Relaxed structures: amorphous Fe56B27C9Mo8

A learned potential made each cell by melting and quenching, and DFT then relaxed it at 0 K.

A cell of the glass, with its volume free (B26C9Fe55Mo8), relaxed in r2SCAN:
98
Lattice="9.8895 0 0 0 9.8895 0 0 0 9.8895" pbc="T T T"
Mo 2.887 5.672 0.227
Fe 0.217 6.729 0.198
B 0.276 2.497 0.311
Fe 6.766 5.024 0.3
Mo 6.212 9.445 0.271
B 8.486 9.172 0.439
C 4.849 5.091 0.514
C 3.364 2.387 0.719
Fe 7.739 1.795 0.866
Mo 9.111 4.221 1.35
C 5.622 7.837 1.363
Fe 3.805 8.607 1.354
Mo 2.157 0.796 1.483
Fe 7.566 7.503 1.512
Fe 1.747 3.35 1.618
B 1.099 5.324 1.665
Fe 5.007 1.49 1.771
Fe 4.197 3.746 1.859
Fe 0.202 8.718 1.856
B 7.832 9.72 2.012
Fe 2.077 7.017 2.211
Fe 9.51 1.237 2.304
B 7.427 5.588 2.28
Mo 5.025 6.2 2.374
B 2.724 5.01 2.53
C 8.326 2.837 2.615
Fe 6.512 3.812 2.63
Fe 9.364 6.461 2.76
C 1.437 1.946 2.952
B 2.138 8.844 2.962
Mo 5.902 8.93 3.136
B 3.677 7.968 3.445
Fe 3.624 0.201 3.59
C 5.343 0.972 3.648
C 3.854 4.463 3.636
Mo 7.291 1.561 3.797
Fe 0.992 5.031 3.824
Fe 8.51 9.045 3.892
Fe 8.386 4.453 3.959
Fe 7.131 6.665 4.024
Fe 1.161 0.378 4.061
Fe 0.184 2.74 4.126
Fe 4.738 2.738 4.245
Fe 3.095 6.165 4.291
Fe 0.715 7.682 4.344
B 6.713 3.564 4.819
B 9.24 0.985 4.936
Fe 5.359 5.141 4.949
B 9.479 5.902 5.159
B 6.689 8.47 5.237
Fe 2.603 8.685 5.309
B 2.997 0.919 5.388
Fe 2.832 3.916 5.408
Fe 4.733 7.622 5.372
Fe 5.104 0.299 5.557
B 9.812 9.351 5.717
Fe 8.536 7.579 5.833
Fe 8.313 2.678 5.983
B 6.531 6.814 5.993
Fe 7.738 0.18 6.128
Fe 7.654 5.081 6.128
Fe 0.36 4.121 6.222
B 3.773 5.791 6.204
Fe 1.637 6.227 6.154
Fe 1.142 1.311 6.393
Fe 5.67 3.045 6.535
Fe 3.486 2.144 6.934
Fe 1.126 8.359 7.245
C 7.356 1.682 7.28
C 1.66 3.096 7.283
Fe 3.389 9.64 7.327
Fe 5.493 5.687 7.432
Fe 6.078 8.413 7.413
B 8.862 8.709 7.397
Fe 9.474 6.241 7.557
B 8.768 4.252 7.726
Fe 2.849 4.647 7.684
Fe 3.476 7.223 7.717
Fe 5.658 0.967 7.845
B 0.058 0.157 7.87
Fe 9.445 2.276 8.179
B 7.412 5.322 8.17
B 1.623 6.409 8.371
B 1.797 0.31 8.55
Fe 7.95 0.32 8.551
Fe 7.153 3.12 8.587
Fe 7.827 7.375 8.91
B 4.4 8.72 8.912
Fe 0.692 4.376 8.95
B 9.542 8.643 9.012
Fe 2.053 2.341 9.063
Mo 4.605 3.39 9.187
B 8.651 5.258 9.313
Fe 3.914 0.767 9.466
Fe 5.307 6.917 9.521
Fe 2.156 8.343 9.534
B 5.966 1.725 9.727
Fe 0.248 0.515 9.861

A cell of the glass, with its volume free (B28C9Fe57Mo8), relaxed in r2SCAN:
102
Lattice="9.9827 0 0 0 9.9827 0 0 0 9.9827" pbc="T T T"
Fe 4.261 7.669 0.012
Fe 7.539 9.579 0.103
Fe 1.811 1.792 0.179
Fe 7.264 3.521 0.175
Fe 3.336 9.881 0.171
Fe 9.22 1.396 0.576
C 7.232 1.685 0.707
B 5.435 9.313 0.671
C 3.79 1.818 0.753
B 8.152 7.643 0.92
B 1.064 9.898 0.953
B 8.967 4.351 1.133
Mo 4.975 5.441 1.09
Mo 0.059 6.352 1.069
Fe 7.449 5.715 1.432
B 1.092 8.243 1.523
Fe 5.279 2.995 1.564
Fe 2.302 4.784 1.833
Fe 2.796 7.171 1.812
B 4.255 8.699 1.85
B 1.016 1.29 2.051
Fe 9.229 9.019 2.067
Fe 4.612 0.679 2.176
Fe 0.403 3.27 2.152
Fe 6.425 8.15 2.167
Fe 6.988 0.702 2.379
Fe 2.975 2.567 2.375
Fe 7.805 3.011 2.492
B 6.343 4.475 2.746
C 3.66 5.834 2.722
B 8.389 7.174 2.671
Mo 2.364 9.544 2.82
Fe 9.227 1.09 3.253
Fe 8.952 5.2 3.253
Fe 0.659 7.157 3.416
Fe 4.545 4.565 3.743
B 3.581 1.227 3.939
Fe 5.474 2.276 3.994
Fe 6.724 6.292 3.979
Fe 1.687 4.39 4.058
Fe 3.967 7.337 4.052
C 5.928 8.04 4.123
Mo 1.431 1.672 4.262
C 2.079 8.117 4.304
Fe 7.562 9.218 4.304
Fe 4.945 9.662 4.346
B 7.6 1.81 4.363
B 3.324 2.967 4.39
Fe 9.355 3.231 4.642
Fe 7.011 4.015 4.726
Fe 0.424 9.285 4.685
B 0.169 5.727 4.855
Fe 8.752 7.316 5.237
B 8.538 5.195 5.368
Fe 2.764 9.464 5.493
B 5.311 5.419 5.646
Fe 3.314 4.534 5.849
Fe 1.822 6.815 5.766
C 8.964 9.154 5.82
Fe 9.132 1.092 5.938
Fe 6.344 0.733 6.005
Fe 3.802 1.717 5.963
B 7.534 2.467 6.034
B 0.919 4.686 5.985
B 3.869 6.493 6.005
Mo 5.768 7.76 6.227
B 1.302 0.777 6.283
Fe 1.573 2.854 6.452
Fe 5.512 3.315 6.457
B 4.477 9.877 6.629
Fe 7.094 5.398 6.892
Fe 8.992 3.69 6.975
Fe 9.73 6.108 7.033
Fe 0.549 9.107 7.265
Fe 7.83 9.148 7.296
B 7.967 7.142 7.378
Fe 3.255 8.095 7.485
B 3.467 3.28 7.645
B 5.12 1.455 7.673
Fe 1.896 4.913 7.752
Fe 2.656 0.58 7.919
B 1.397 7.118 7.851
Mo 4.606 5.595 8.001
Fe 0.312 1.793 8.135
Mo 7.495 1.696 8.186
C 4.977 7.609 8.245
C 2.089 2.93 8.424
Fe 5.444 9.48 8.396
B 9.071 0.121 8.657
Fe 5.402 3.399 8.809
B 0.538 6.063 8.944
B 8.914 3.19 8.971
Fe 8.557 5.261 9.032
Fe 9.27 7.88 8.997
B 0.776 0.091 9.208
C 6.442 5.12 9.2
Mo 6.723 7.146 9.231
Fe 1.669 8.263 9.541
Fe 0.692 3.981 9.702
Fe 2.528 6.041 9.677
Fe 3.331 3.644 9.85
Fe 5.52 1.288 9.892

A cell of the glass, with its volume free (B26C9Fe55Mo8), relaxed in r2SCAN:
98
Lattice="9.8726 0 0 0 9.8726 0 0 0 9.8726" pbc="T T T"
Fe 7.256 8.759 0.024
Mo 0.061 3.235 0.213
Fe 1.462 8.21 0.194
B 5.774 4.485 0.352
Fe 1.357 5.426 0.414
Fe 9.174 7.06 0.445
Fe 4.924 2.591 0.521
C 8.707 4.785 0.558
Fe 8.144 1.226 0.668
Fe 7.151 5.874 0.688
Fe 3.808 4.908 0.832
Fe 3.762 8.192 1.299
Fe 5.398 0.26 1.484
C 2.656 6.521 1.495
C 3.781 1.278 1.747
B 0.319 1.619 1.701
Fe 9.493 9.292 1.739
Fe 2.001 0.053 1.771
Mo 2.365 2.733 1.938
Mo 7.486 3.551 2.069
B 5.523 4.495 2.131
Fe 6.252 7.993 2.063
B 7.392 9.763 2.115
Fe 9.401 5.3 2.29
B 6.878 1.531 2.46
C 8.98 7.15 2.537
Fe 1.058 7.422 2.453
Fe 4.529 6.375 2.783
Fe 5.073 2.414 2.953
B 3.995 4.246 3.019
Mo 2.033 5.21 3.128
Fe 7.226 6.159 3.055
B 1.11 1.326 3.199
Fe 8.823 1.138 3.315
B 4.719 8.627 3.263
Fe 3.388 0.48 3.645
Fe 0.188 3.31 3.561
Fe 8.175 8.514 3.611
B 8.162 4.551 3.988
Fe 0.943 9.219 4.034
Mo 6.21 0.242 4.166
Fe 5.787 4.437 4.313
C 4.626 1.587 4.602
Fe 7.404 2.565 4.563
Fe 3.319 8.042 4.636
Fe 3.231 3.028 4.652
Mo 9.465 6.559 4.69
B 1.828 6.707 4.792
Fe 5.782 7.296 4.77
Fe 3.679 5.56 5.108
B 7.293 5.72 5.079
Fe 1.279 1.441 5.223
C 9.321 8.57 5.173
C 2.609 9.707 5.405
B 9.307 2.491 5.48
B 1.006 3.43 5.519
Fe 8.911 0.496 5.775
Fe 7.471 8.527 5.855
Fe 8.824 4.381 6.01
Fe 4.678 9.45 6.125
B 4.517 4.022 6.188
Fe 1.254 8.447 6.217
Fe 5.111 2.077 6.335
Fe 1.305 5.25 6.304
B 2.703 6.919 6.433
B 6.714 0.506 6.545
B 4.422 7.263 6.466
Fe 5.714 5.568 6.586
C 9.677 6.341 6.849
Fe 2.728 3.334 6.949
Fe 7.783 6.458 6.897
Fe 7.623 2.515 7.03
Mo 2.659 0.775 7.293
B 0.469 0.28 7.371
Fe 0.39 2.538 7.474
B 7.281 4.553 7.603
Fe 6.059 8.111 7.687
Fe 3.496 5.535 7.87
Fe 9.251 8.054 7.987
Fe 8.366 0.402 8.114
Fe 5.29 3.81 8.231
Fe 1.384 6.724 8.189
B 1.495 9.001 8.232
B 4.109 2.099 8.345
B 1.348 4.407 8.337
Fe 3.525 8.217 8.313
Fe 9.148 5.28 8.469
Mo 5.858 0.872 8.611
C 8.701 2.151 8.792
B 7.442 6.969 8.843
Fe 2.562 3.048 9.301
Fe 7.404 3.479 9.347
Fe 0.843 0.792 9.529
Fe 5.204 6.652 9.476
B 5.124 8.901 9.624
B 9.275 9.151 9.668
Fe 3.431 0.494 9.774
B 3.019 6.689 9.755

A cell of the glass, with its volume free (B28C9Fe57Mo8), relaxed in r2SCAN:
102
Lattice="10.0238 0 0 0 10.0238 0 0 0 10.0238" pbc="T T T"
Fe 0.678 5.178 0.102
Fe 6.3 9.817 0.119
Fe 9.082 0.206 0.472
B 4.819 5.747 0.536
Fe 9.542 2.886 0.591
B 7.548 3.712 0.649
Mo 2.74 7.335 0.589
Mo 6.431 7.409 1.012
Fe 9.472 7.884 1.125
Fe 6.744 1.779 1.283
Fe 2.287 3.222 1.348
B 3.923 4.548 1.475
Fe 8.469 5.47 1.49
B 2.278 5.349 1.596
B 2.721 1.155 1.687
Fe 1.612 9.486 1.889
C 8.616 1.278 2.102
Mo 6.026 4.515 2.105
Fe 4.399 2.388 2.206
Mo 4.536 9.474 2.192
C 2.991 8.139 2.45
Fe 7.475 9.689 2.366
Fe 0.482 1.6 2.505
Fe 8.209 3.114 2.614
Fe 0.494 4.566 2.571
Fe 4.307 6.561 2.595
B 7.993 7.709 2.618
C 6.237 2.72 3.052
B 6.243 8.137 3.127
Fe 1.795 6.768 3.244
Fe 3.063 4.525 3.427
B 8.353 4.879 3.543
Fe 9.477 6.619 3.529
Fe 9.903 9.105 3.542
B 1.549 3.042 3.595
Fe 6.881 6.285 3.576
Fe 2.763 1.176 3.747
Fe 8.329 1.139 4.146
C 4.341 0.127 4.206
B 5.112 5.436 4.215
Fe 5.924 1.302 4.251
Fe 3.391 8.405 4.312
B 5.011 7.18 4.419
Fe 9.576 3.507 4.545
Fe 7.914 8.217 4.674
Mo 6.617 3.842 4.841
Fe 5.706 9.026 4.924
Fe 0.585 1.448 5.041
B 4.385 4.215 5.134
Fe 1.112 5.368 5.267
B 2.001 7.317 5.301
Fe 2.628 3.124 5.397
Fe 8.503 5.644 5.515
B 4.852 2.708 5.602
Fe 1.572 9.332 5.552
Fe 3.461 5.977 5.654
B 7.069 0.393 5.902
C 2.285 1.076 5.882
Fe 0.069 7.539 5.851
Fe 4.106 0.881 5.962
Mo 6.237 6.567 6.1
Fe 9.057 9.694 6.181
B 0.586 3.183 6.348
Fe 8.483 2.115 6.446
C 9.407 4.191 6.478
B 6.936 8.734 6.568
B 8.241 7.493 6.701
Fe 6.115 1.953 7.003
Mo 4.743 4.227 7.425
Fe 7.552 4.36 7.407
B 0.684 9.14 7.354
Fe 2.116 2.214 7.546
Fe 1.826 4.572 7.522
C 3.361 5.732 7.653
Mo 1.994 7.285 7.668
Fe 2.579 10.022 7.671
Fe 9.627 5.872 7.771
Fe 5.118 9.446 7.777
C 6.125 5.708 7.907
Fe 7.513 0.14 8.1
Fe 9.962 0.921 8.142
B 4.31 1.828 8.129
Fe 9.873 3.367 8.289
Fe 9.244 8.258 8.441
Fe 6.971 7.538 8.461
Fe 4.625 6.787 8.712
B 3.415 8.572 8.831
B 5.809 1.334 8.963
Fe 7.669 2.432 8.987
B 3.235 2.843 9.111
B 1.597 3.396 9.344
B 0.574 7.071 9.434
B 8.637 4.56 9.472
Fe 1.274 9.101 9.498
Fe 3.09 4.931 9.581
Fe 6.7 5.28 9.613
B 8.838 6.386 9.683
C 7.837 8.788 9.755
Fe 3.957 0.764 9.984
Fe 1.506 1.368 10.007
Fe 5.071 3.258 9.973
B 4.706 8.592 9.956
